Relaxed structures: F-43m GaAs(100) on P21/m HfSe3(001)

4 cells of GaAs(100) on 3 of HfSe3(001), with [010] along [100]; the film is strained by −1.1% and −4.8% in the plane and +2.9% along its normal. The learned potential PET-MAD placed the film on the substrate, for up to three pairs of terminations. DFT then relaxed up to 6 Å on each side of the interface, with the rest of the substrate held and the rest of the film rigid, and the same atoms of each slab alone.

The interface (32 As, 32 Ga, 18 Hf and 54 Se atoms), relaxed in r2SCAN+rVV10:
136
Lattice="0 5.3766 0 -11.1691 0 0 0 0 64" pbc="T T F"
Se -10.245 2.143 7.578
Se -6.521 2.143 7.578
Se -2.799 2.143 7.578
Se -10.237 5.163 7.557
Se -6.514 5.163 7.557
Se -2.791 5.163 7.557
Hf -8.38 0.96 9.178
Hf -4.656 0.96 9.178
Hf -0.933 0.96 9.178
Se -8.377 3.65 10.168
Se -4.654 3.65 10.168
Se -0.93 3.65 10.168
Se -10.239 0.956 11.149
Se -6.516 0.956 11.149
Se -2.793 0.956 11.149
Hf -10.238 3.645 12.136
Hf -6.515 3.645 12.136
Hf -2.792 3.645 12.136
Se -8.377 2.452 13.733
Se -4.654 2.452 13.733
Se -0.931 2.452 13.733
Se -8.377 4.816 13.765
Se -4.654 4.816 13.765
Se -0.931 4.816 13.765
Se -10.238 1.014 16.976
Se -6.515 1.014 16.976
Se -2.792 1.014 16.976
Se -10.238 3.378 17.008
Se -6.515 3.378 17.008
Se -2.792 3.378 17.008
Hf -8.377 2.184 18.605
Hf -4.654 2.184 18.605
Hf -0.931 2.184 18.605
Se -8.377 4.875 19.584
Se -4.654 4.875 19.584
Se -0.931 4.875 19.584
Se -10.238 2.185 20.572
Se -6.515 2.185 20.572
Se -2.792 2.185 20.572
Hf -10.238 4.876 21.551
Hf -6.515 4.876 21.551
Hf -2.792 4.876 21.551
Se -8.377 3.683 23.148
Se -4.654 3.683 23.148
Se -0.931 3.683 23.148
Se -8.377 0.67 23.18
Se -4.654 0.67 23.18
Se -0.931 0.67 23.18
Se -10.238 2.244 26.391
Se -6.515 2.244 26.391
Se -2.792 2.244 26.391
Se -10.238 4.609 26.423
Se -6.515 4.609 26.423
Se -2.792 4.609 26.423
Hf -8.377 3.415 28.021
Hf -4.654 3.415 28.021
Hf -0.931 3.415 28.021
Se -8.373 0.733 28.999
Se -4.63 0.742 29.03
Se -0.954 0.734 29.029
Se -10.229 3.416 29.971
Se -6.525 3.426 29.973
Se -2.791 3.423 29.994
Hf -10.242 0.722 30.969
Hf -6.51 0.745 30.976
Hf -2.792 0.737 31.057
Se -0.867 2.135 32.53
Se -4.685 2.187 32.545
Se -8.38 4.872 32.482
Se -4.679 4.886 32.537
Se -0.91 4.855 32.548
Se -8.38 1.857 32.646
Ga -0.273 1.947 34.995
Ga -5.388 2.03 34.985
As -9.722 0.458 35.769
As -7.121 3.513 35.752
As -3.943 0.39 35.949
As -1.733 3.584 35.945
Ga -8.421 1.991 37.21
Ga -5.624 4.644 37.335
Ga -0.06 4.711 37.343
Ga -2.837 1.991 37.428
As -7.039 0.664 38.76
As -9.804 3.318 38.761
As -1.411 0.662 38.867
As -4.268 3.321 38.864
Ga -8.423 4.682 40.218
Ga -5.661 1.966 40.261
Ga -0.015 2.018 40.262
Ga -2.84 4.68 40.257
As -9.82 0.648 41.711
As -4.235 0.648 41.711
As -7.027 3.336 41.711
As -1.443 3.336 41.711
Ga -8.424 1.992 43.164
Ga -2.839 1.992 43.164
Ga -5.631 4.68 43.164
Ga -0.047 4.68 43.164
As -7.027 0.648 44.617
As -1.443 0.648 44.617
As -9.82 3.336 44.617
As -4.235 3.336 44.617
Ga -5.631 1.992 46.069
Ga -0.047 1.992 46.069
Ga -8.424 4.68 46.069
Ga -2.839 4.68 46.069
As -9.82 0.648 47.522
As -4.235 0.648 47.522
As -7.027 3.336 47.522
As -1.443 3.336 47.522
Ga -8.424 1.992 48.975
Ga -2.839 1.992 48.975
Ga -5.631 4.68 48.975
Ga -0.047 4.68 48.975
As -7.027 0.648 50.428
As -1.443 0.648 50.428
As -9.82 3.336 50.428
As -4.235 3.336 50.428
Ga -5.631 1.992 51.88
Ga -0.047 1.992 51.88
Ga -8.424 4.68 51.88
Ga -2.839 4.68 51.88
As -9.816 0.641 53.322
As -4.231 0.641 53.322
As -7.025 3.348 53.324
As -1.441 3.348 53.324
Ga -8.423 1.996 54.795
Ga -2.838 1.996 54.795
Ga -5.628 4.684 54.816
Ga -0.043 4.684 54.816
As -6.797 0.896 56.344
As -1.212 0.896 56.344
As -10.049 3.093 56.343
As -4.464 3.093 56.343
Ga -8.421 4.681 56.462
Ga -2.837 4.681 56.462

The strained slab of F-43m GaAs(100) alone (32 As and 32 Ga atoms), relaxed in r2SCAN+rVV10:
64
Lattice="0 5.3766 0 -11.1691 0 0 0 0 34.56" pbc="T T F"
Ga -5.627 2.007 6.845
Ga -0.044 2.009 6.845
As -9.587 0.422 7.009
As -4 0.42 7.008
As -7.251 3.596 7.009
As -1.668 3.597 7.009
Ga -8.419 2.009 8.547
Ga -2.834 2.009 8.547
Ga -5.625 4.697 8.564
Ga -0.042 4.697 8.564
As -7.019 0.674 10.025
As -1.435 0.675 10.025
As -9.818 3.344 10.025
As -4.232 3.344 10.025
Ga -5.626 2.009 11.478
Ga -0.042 2.009 11.478
Ga -8.418 4.698 11.466
Ga -2.834 4.698 11.466
As -9.815 0.665 12.92
As -4.23 0.665 12.92
As -7.022 3.353 12.92
As -1.438 3.353 12.92
Ga -8.419 2.009 14.373
Ga -2.834 2.009 14.373
Ga -5.626 4.697 14.373
Ga -0.042 4.697 14.373
As -7.022 0.665 15.826
As -1.438 0.665 15.826
As -9.815 3.353 15.826
As -4.23 3.353 15.826
Ga -5.626 2.009 17.279
Ga -0.042 2.009 17.279
Ga -8.419 4.697 17.279
Ga -2.834 4.697 17.279
As -9.815 0.665 18.731
As -4.23 0.665 18.731
As -7.022 3.353 18.731
As -1.438 3.353 18.731
Ga -8.419 2.009 20.184
Ga -2.834 2.009 20.184
Ga -5.626 4.697 20.184
Ga -0.042 4.697 20.184
As -7.022 0.665 21.637
As -1.438 0.665 21.637
As -9.815 3.353 21.637
As -4.23 3.353 21.637
Ga -5.626 2.009 23.09
Ga -0.042 2.009 23.09
Ga -8.419 4.697 23.09
Ga -2.834 4.697 23.09
As -9.811 0.658 24.532
As -4.226 0.658 24.532
As -7.02 3.365 24.534
As -1.436 3.365 24.534
Ga -8.418 2.013 26.005
Ga -2.833 2.013 26.005
Ga -5.623 4.701 26.025
Ga -0.038 4.701 26.025
As -6.792 0.913 27.553
As -1.208 0.913 27.553
As -10.043 3.11 27.552
As -4.459 3.11 27.552
Ga -8.416 4.698 27.672
Ga -2.832 4.698 27.672

The interface (32 As, 32 Ga, 18 Hf and 54 Se atoms), relaxed in r2SCAN+rVV10:
136
Lattice="0 5.3766 0 -11.1691 0 0 0 0 64" pbc="T T F"
Se -10.245 2.143 6.727
Se -6.521 2.143 6.727
Se -2.799 2.143 6.727
Se -10.237 5.163 6.706
Se -6.514 5.163 6.706
Se -2.791 5.163 6.706
Hf -8.38 0.96 8.327
Hf -4.656 0.96 8.327
Hf -0.933 0.96 8.327
Se -8.377 3.65 9.317
Se -4.654 3.65 9.317
Se -0.93 3.65 9.317
Se -10.239 0.956 10.297
Se -6.516 0.956 10.297
Se -2.793 0.956 10.297
Hf -10.238 3.645 11.284
Hf -6.515 3.645 11.284
Hf -2.792 3.645 11.284
Se -8.377 2.452 12.882
Se -4.654 2.452 12.882
Se -0.931 2.452 12.882
Se -8.377 4.816 12.914
Se -4.654 4.816 12.914
Se -0.931 4.816 12.914
Se -10.238 1.014 16.124
Se -6.515 1.014 16.124
Se -2.792 1.014 16.124
Se -10.238 3.378 16.157
Se -6.515 3.378 16.157
Se -2.792 3.378 16.157
Hf -8.377 2.184 17.754
Hf -4.654 2.184 17.754
Hf -0.931 2.184 17.754
Se -8.377 4.875 18.733
Se -4.654 4.875 18.733
Se -0.931 4.875 18.733
Se -10.238 2.185 19.721
Se -6.515 2.185 19.721
Se -2.792 2.185 19.721
Hf -10.238 4.876 20.7
Hf -6.515 4.876 20.7
Hf -2.792 4.876 20.7
Se -8.377 0.67 22.329
Se -4.654 0.67 22.329
Se -0.931 0.67 22.329
Se -8.377 3.683 22.297
Se -4.654 3.683 22.297
Se -0.931 3.683 22.297
Se -10.238 2.244 25.54
Se -6.515 2.244 25.54
Se -2.792 2.244 25.54
Se -10.238 4.609 25.572
Se -6.515 4.609 25.572
Se -2.792 4.609 25.572
Hf -8.377 3.415 27.169
Hf -4.654 3.415 27.169
Hf -0.931 3.415 27.169
Se -8.354 0.725 28.179
Se -4.673 0.706 28.186
Se -0.928 0.728 28.168
Se -10.25 3.415 29.121
Se -6.512 3.403 29.148
Se -2.774 3.381 29.119
Hf -10.227 0.738 30.117
Hf -2.806 0.683 30.14
Hf -6.521 0.711 30.221
Se -8.379 2.026 31.636
Se -4.615 4.527 31.617
Se -4.63 1.835 31.709
Se -8.409 4.67 31.668
Se -0.932 1.901 31.751
Se -0.906 4.915 31.766
As -9.15 0.271 33.835
As -3.643 3.853 33.793
Ga -7.217 1.055 35.168
Ga -5.499 2.945 35.162
Ga -2.759 0.208 35.31
Ga -9.956 3.775 35.287
As -0.788 4.652 36.46
As -9.073 1.972 36.617
As -3.668 2.003 36.605
As -6.375 4.675 36.655
Ga -10.603 0.655 37.995
Ga -2.136 3.297 38.006
Ga -4.955 0.575 38.114
Ga -7.778 3.384 38.122
As -6.365 1.978 39.517
As -0.782 1.974 39.496
As -3.527 4.627 39.514
As -9.213 4.707 39.514
Ga -7.764 0.633 40.958
Ga -2.179 0.633 40.958
Ga -10.556 3.321 40.958
Ga -4.972 3.321 40.958
As -9.16 1.977 42.41
As -3.576 1.977 42.41
As -6.368 4.666 42.41
As -0.783 4.666 42.41
Ga -10.556 0.633 43.863
Ga -4.972 0.633 43.863
Ga -7.764 3.321 43.863
Ga -2.179 3.321 43.863
As -6.368 1.977 45.316
As -0.783 1.977 45.316
As -9.16 4.666 45.316
As -3.576 4.666 45.316
Ga -7.764 0.633 46.769
Ga -2.179 0.633 46.769
Ga -10.556 3.321 46.769
Ga -4.972 3.321 46.769
As -9.16 1.977 48.221
As -3.576 1.977 48.221
As -6.368 4.666 48.221
As -0.783 4.666 48.221
Ga -10.556 0.633 49.674
Ga -4.972 0.633 49.674
Ga -7.764 3.321 49.674
Ga -2.179 3.321 49.674
As -6.368 1.977 51.127
As -0.783 1.977 51.127
As -9.16 4.666 51.127
As -3.576 4.666 51.127
Ga -7.785 0.627 52.579
Ga -2.2 0.627 52.579
Ga -10.538 3.332 52.581
Ga -4.954 3.332 52.581
As -6.371 4.667 54.032
As -0.786 4.667 54.032
As -9.163 1.976 54.072
As -3.578 1.976 54.072
Ga -10.889 0.95 55.437
Ga -5.304 0.95 55.437
Ga -7.429 2.999 55.433
Ga -1.845 2.999 55.433
As -6.361 1.986 57.242
As -0.777 1.986 57.242

The strained slab of F-43m GaAs(100) alone (32 As and 32 Ga atoms), relaxed in r2SCAN+rVV10:
64
Lattice="0 5.3766 0 -11.1691 0 0 0 0 38.4" pbc="T T F"
As -4.455 4.768 7.378
As -8.841 0.727 8.139
Ga -6.304 0.825 8.462
Ga -2.921 0.192 9.029
Ga -5.305 3.069 8.993
Ga -9.864 4.108 9.234
As -9.133 2 10.245
As -0.878 4.686 10.163
As -3.591 2.009 10.426
As -6.333 4.696 10.489
Ga -10.66 0.679 11.704
Ga -2.087 3.287 11.792
Ga -4.888 0.572 11.902
Ga -7.686 3.303 11.852
As -9.212 4.66 13.189
As -6.326 1.937 13.297
As -0.754 1.96 13.281
As -3.487 4.603 13.294
Ga -7.74 0.608 14.715
Ga -2.155 0.608 14.715
Ga -10.532 3.296 14.715
Ga -4.948 3.296 14.715
As -9.136 1.952 16.168
As -3.552 1.952 16.168
As -6.344 4.641 16.168
As -0.759 4.641 16.168
Ga -10.532 0.608 17.621
Ga -4.948 0.608 17.621
Ga -7.74 3.296 17.621
Ga -2.155 3.296 17.621
As -6.344 1.952 19.074
As -0.759 1.952 19.074
As -9.136 4.641 19.074
As -3.552 4.641 19.074
Ga -7.74 0.608 20.526
Ga -2.155 0.608 20.526
Ga -10.532 3.296 20.526
Ga -4.948 3.296 20.526
As -9.136 1.952 21.979
As -3.552 1.952 21.979
As -6.344 4.641 21.979
As -0.759 4.641 21.979
Ga -10.532 0.608 23.432
Ga -4.948 0.608 23.432
Ga -7.74 3.296 23.432
Ga -2.155 3.296 23.432
As -6.344 1.952 24.885
As -0.759 1.952 24.885
As -9.136 4.641 24.885
As -3.552 4.641 24.885
Ga -7.761 0.602 26.337
Ga -2.176 0.602 26.337
Ga -10.514 3.307 26.338
Ga -4.93 3.307 26.338
As -9.139 1.95 27.83
As -3.554 1.95 27.83
As -6.346 4.642 27.789
As -0.762 4.642 27.789
Ga -10.865 0.925 29.195
Ga -5.28 0.925 29.195
Ga -7.405 2.974 29.191
Ga -1.821 2.974 29.191
As -6.337 1.96 31
As -0.753 1.96 31
